Relaxed point defects in La2Ir3Al9 (Cmcm)

Each is one defect in a periodic cell, named by the atoms that it adds and removes. Nearby atoms may have rearranged, and its site needn't be the most stable one. Unless it was free, the lattice is the bulk crystal's, which may come from another functional.

One La vacancy (Al54Ir18La11), relaxed in r2SCAN:
83
Lattice="0 0 -9.6384 -13.1595 0 0 6.5798 11.5563 0" pbc="T T T"
Ir -4.322 0.004 -9.629
Ir 4.324 7.698 -9.631
Ir -6.566 11.548 -9.631
Al -0.007 5.13 -9.257
Al -6.581 8.961 -9.286
Al -6.591 1.294 -9.143
Al -10.876 1.33 -8.856
Al -2.155 1.305 -8.934
Al -8.782 5.052 -8.868
Al -4.398 5.158 -8.936
Al -2.185 9.017 -8.931
Al 2.171 9.024 -8.936
Al 0.056 1.048 -7.229
La -4.388 2.57 -7.229
Al -1.285 3.419 -7.229
Al 1.498 3.422 -7.229
Al -6.629 4.731 -7.229
La -2.135 6.423 -7.229
La 2.105 6.451 -7.229
Al -7.943 7.182 -7.229
Al -5.256 7.207 -7.229
Al -0.032 8.773 -7.229
La -4.48 10.231 -7.229
La 4.464 10.255 -7.229
Al 1.325 11.121 -7.229
Al -1.461 11.284 -7.229
Al -10.876 1.33 -5.602
Al -8.782 5.052 -5.59
Al -2.155 1.305 -5.524
Al -4.398 5.158 -5.521
Al -2.185 9.017 -5.526
Al 2.171 9.024 -5.521
Al -6.591 1.294 -5.315
Al -0.007 5.13 -5.201
Al -6.581 8.961 -5.172
Ir -4.322 0.004 -4.828
Ir -6.56 3.849 -4.809
Ir -2.238 3.845 -4.818
Ir -10.925 3.857 -4.8
Ir -4.343 7.697 -4.819
Ir -0.005 7.716 -4.818
Ir 4.324 7.698 -4.826
Ir -6.566 11.548 -4.827
Ir -2.239 11.542 -4.809
Al 0.028 2.56 -4.486
Al -6.614 6.414 -4.472
Al 0.006 10.312 -4.463
Al -8.744 2.545 -4.409
Al -4.409 2.526 -4.13
Al -2.191 6.4 -4.121
Al 2.187 6.396 -4.129
Al 4.405 10.247 -4.12
Al -4.403 10.257 -4.124
Al -7.915 0.491 -2.41
Al -5.226 0.46 -2.41
La -10.973 1.323 -2.41
La -2.118 1.299 -2.41
Al -6.618 2.788 -2.41
Al -1.365 4.317 -2.41
Al 1.324 4.311 -2.41
La -8.728 5.079 -2.41
La -4.481 5.127 -2.41
Al -0.005 6.684 -2.41
Al -7.931 8.125 -2.41
Al -5.23 8.151 -2.41
La -2.125 9.016 -2.41
La 2.125 8.995 -2.41
Al -6.567 10.537 -2.41
Al -4.409 2.526 -0.689
Al -2.191 6.4 -0.698
Al 2.187 6.396 -0.69
Al 4.405 10.247 -0.7
Al -4.403 10.257 -0.695
Al -8.744 2.545 -0.41
Al 0.006 10.312 -0.356
Al 0.028 2.56 -0.333
Al -6.614 6.414 -0.348
Ir -6.56 3.849 -0.011
Ir -2.238 3.845 -0.001
Ir -10.925 3.857 -0.019
Ir -4.343 7.697 0
Ir -0.005 7.716 -0.001
Ir -2.239 11.542 -0.01

One Ir vacancy (Al54Ir17La12), relaxed in r2SCAN:
83
Lattice="0 0 -9.6384 -13.1595 0 0 6.5798 11.5563 0" pbc="T T T"
Ir -6.573 3.843 -9.631
Ir -2.242 3.861 -9.635
Ir -4.319 7.617 -9.634
Al -2.314 11.541 -9.607
Al -6.495 9.035 -9.492
Al -6.503 1.287 -9.182
Al 0.014 5.129 -9.233
Al -2.177 1.325 -8.96
Al 2.21 8.997 -8.958
Al -11.161 1.439 -8.896
Al -4.396 5.147 -8.934
Al -8.762 5.169 -8.947
Al -2.147 8.875 -8.915
La -4.445 10.279 -7.453
La -8.724 2.541 -7.26
Al -7.923 7.247 -7.252
La 4.475 10.255 -7.268
Al -0.041 1.034 -7.202
La -4.431 2.566 -7.205
Al -1.357 3.4 -7.218
Al 1.319 3.45 -7.193
Al -6.579 4.865 -7.223
La -2.129 6.376 -7.201
La 2.137 6.425 -7.232
Al -5.228 7.256 -7.239
Al 0.013 8.721 -7.232
Al 1.393 11.099 -7.229
Al -1.264 11.095 -7.097
Al -10.992 1.286 -5.507
Al -2.182 1.298 -5.502
Al -8.758 5.155 -5.529
Al -4.414 5.156 -5.504
Al -2.21 8.995 -5.498
Al 2.196 9.015 -5.526
Al -6.575 8.96 -5.298
Al -6.571 1.282 -5.166
Al -0.003 5.117 -5.192
Ir -10.911 3.841 -4.817
Ir -6.594 3.842 -4.809
Ir -2.25 3.854 -4.812
Ir -4.334 7.7 -4.828
Ir -0.005 7.707 -4.827
Ir 4.329 7.696 -4.835
Ir -6.575 11.548 -4.835
Ir -2.256 11.548 -4.808
Ir 2.245 11.552 -4.81
Al 0.011 2.574 -4.394
Al -6.579 6.444 -4.422
Al -0.002 10.254 -4.439
Al -4.429 10.234 -4.275
Al -8.792 2.558 -4.138
Al -4.39 2.555 -4.114
Al -2.175 6.414 -4.106
Al 2.173 6.388 -4.131
Al 4.425 10.237 -4.143
Al -7.86 0.462 -2.508
Al -5.2 0.453 -2.403
La -2.126 1.274 -2.424
Al -6.562 2.84 -2.403
Al -1.351 4.306 -2.424
Al 1.365 4.287 -2.419
La -8.697 5.18 -2.43
La -4.447 5.158 -2.404
Al -0.005 6.703 -2.414
Al -5.256 8.145 -2.389
Al -7.934 8.159 -2.423
La 2.151 8.983 -2.439
Al -6.564 10.513 -2.395
La -11.023 1.21 -2.339
La -2.233 9.031 -2.335
Al -4.373 2.56 -0.688
Al -8.74 2.66 -0.737
Al -2.153 6.375 -0.698
Al 2.186 6.4 -0.705
Al 4.393 10.245 -0.709
Al -0.034 2.636 -0.502
Al 0.087 10.254 -0.458
Al -6.578 6.426 -0.339
Ir -4.323 0.002 -0.003
Ir -0.058 0.07 -0.02
Ir -10.911 3.86 -0.004
Ir 0.018 7.709 -0.005
Ir 4.349 7.704 -0.014

One Al vacancy (Al53Ir18La12), relaxed in r2SCAN:
83
Lattice="0 0 -9.6384 -13.1595 0 0 6.5798 11.5563 0" pbc="T T T"
Ir -2.235 3.846 -9.629
Ir -6.614 11.493 -9.616
Al -0.002 5.127 -9.299
Al -6.565 1.277 -9.239
Al -6.572 8.935 -9.222
Al -2.183 8.995 -8.951
Al -2.193 1.309 -8.926
Al -8.73 5.158 -8.944
Al -4.393 5.152 -8.933
Al 2.193 9.006 -8.946
La -8.835 2.504 -7.303
La -4.443 10.388 -7.302
Al -0.004 1.058 -7.227
La -4.454 2.563 -7.217
Al -1.379 3.413 -7.213
Al 1.31 3.418 -7.24
Al -6.591 4.85 -7.231
La -2.125 6.419 -7.229
La 2.136 6.406 -7.23
Al -7.922 7.242 -7.221
Al -5.217 7.281 -7.226
Al 0.009 8.726 -7.23
La 4.467 10.271 -7.221
Al -1.317 11.092 -7.241
Al 1.37 11.097 -7.229
Al -2.171 1.319 -5.498
Al -8.752 5.133 -5.525
Al -4.404 5.167 -5.526
Al -2.205 9.023 -5.535
Al 2.187 9.007 -5.522
Al -11.013 1.327 -5.347
Al -6.594 1.292 -5.229
Al -0.004 5.119 -5.218
Al -6.56 8.982 -5.205
Ir -8.841 0.015 -4.853
Ir -4.329 0 -4.826
Ir -0.004 0.012 -4.795
Ir -10.919 3.859 -4.811
Ir -6.581 3.851 -4.824
Ir -2.258 3.86 -4.803
Ir -4.329 7.71 -4.823
Ir -0.005 7.708 -4.826
Ir 4.335 7.701 -4.826
Al -0.003 10.292 -4.466
Al -0.005 2.599 -4.366
Al -6.583 6.434 -4.445
Al -8.78 2.544 -4.134
Al -4.393 2.533 -4.119
Al -2.177 6.394 -4.127
Al 2.176 6.402 -4.131
Al 4.401 10.249 -4.122
Al -4.4 10.274 -4.132
Al -7.911 0.449 -2.454
Al -5.219 0.457 -2.418
La -2.103 1.295 -2.372
Al -6.576 2.822 -2.423
Al -1.354 4.314 -2.388
Al 1.345 4.299 -2.402
La -8.712 5.14 -2.419
La -4.447 5.133 -2.414
Al 0.002 6.676 -2.413
Al -7.928 8.147 -2.418
Al -5.229 8.14 -2.423
La -2.124 8.989 -2.429
La 2.127 9 -2.422
Al -6.575 10.512 -2.412
La -11.02 1.278 -2.183
Al -4.392 2.544 -0.687
Al -8.709 2.557 -0.702
Al -2.184 6.399 -0.691
Al 2.187 6.403 -0.696
Al -4.405 10.177 -0.702
Al 4.408 10.229 -0.687
Al -6.569 6.421 -0.401
Al 0.014 10.282 -0.383
Al 0.074 2.524 -0.132
Ir -6.561 3.848 -0.005
Ir -10.9 3.914 -0.002
Ir -4.33 7.684 -0.002
Ir 0.007 7.707 -0.003
Ir 4.339 7.696 -0.001
Ir -2.17 11.511 -0.044
Ir 2.255 11.55 0
